Relaxed crystal structures

Mg2PI (R-3m), relaxed in r2SCAN:
{"group": "R-3m", "cell": {"a": 4, "c": 20.583}, "sites": [["Mg", "6c", 0, 0, 0.2763], ["P", "3a", 0, 0, 0], ["I", "3b", 0, 0, 0.5]]}

Ba2SbI (P63/mmc), relaxed in r2SCAN+rVV10:
{"group": "P6_3/mmc", "cell": {"a": 5.007, "c": 16.81}, "sites": [["Ba", "4f", "1/3", "2/3", 0.1077], ["Sb", "2a", 0, 0, 0], ["I", "2d", "1/3", "2/3", 0.75]]}

Ba2SbI (I41/amd), relaxed in r2SCAN+rVV10:
{"group": "I4_1/amd", "origin": 1, "cell": {"a": 7.037, "c": 14.391}, "sites": [["Ba", "8e", 0, 0, 0.2352], ["Sb", "4a", 0, 0, 0], ["I", "4b", 0, 0, 0.5]]}

Ra2AsCl (R-3m), relaxed in r2SCAN+rVV10:
{"group": "R-3m", "cell": {"a": 4.881, "c": 22.823}, "sites": [["Ra", "6c", 0, 0, 0.2557], ["As", "3a", 0, 0, 0], ["Cl", "3b", 0, 0, 0.5]]}

Ba2AsCl (C2/c), relaxed in r2SCAN+rVV10:
{"group": "C2/c", "cell": {"a": 9.28, "b": 18.667, "c": 8.049, "beta": 124.53}, "sites": [["Ba", "8f", 0.2416, 0.062, 0.7328], ["Ba", "8f", 0.2557, 0.3129, 0.7344], ["As", "4e", 0, 0.0601, 0.25], ["As", "4e", 0, 0.3151, 0.25], ["Cl", "4e", 0, 0.5638, 0.25], ["Cl", "4e", 0, 0.8111, 0.25]]}
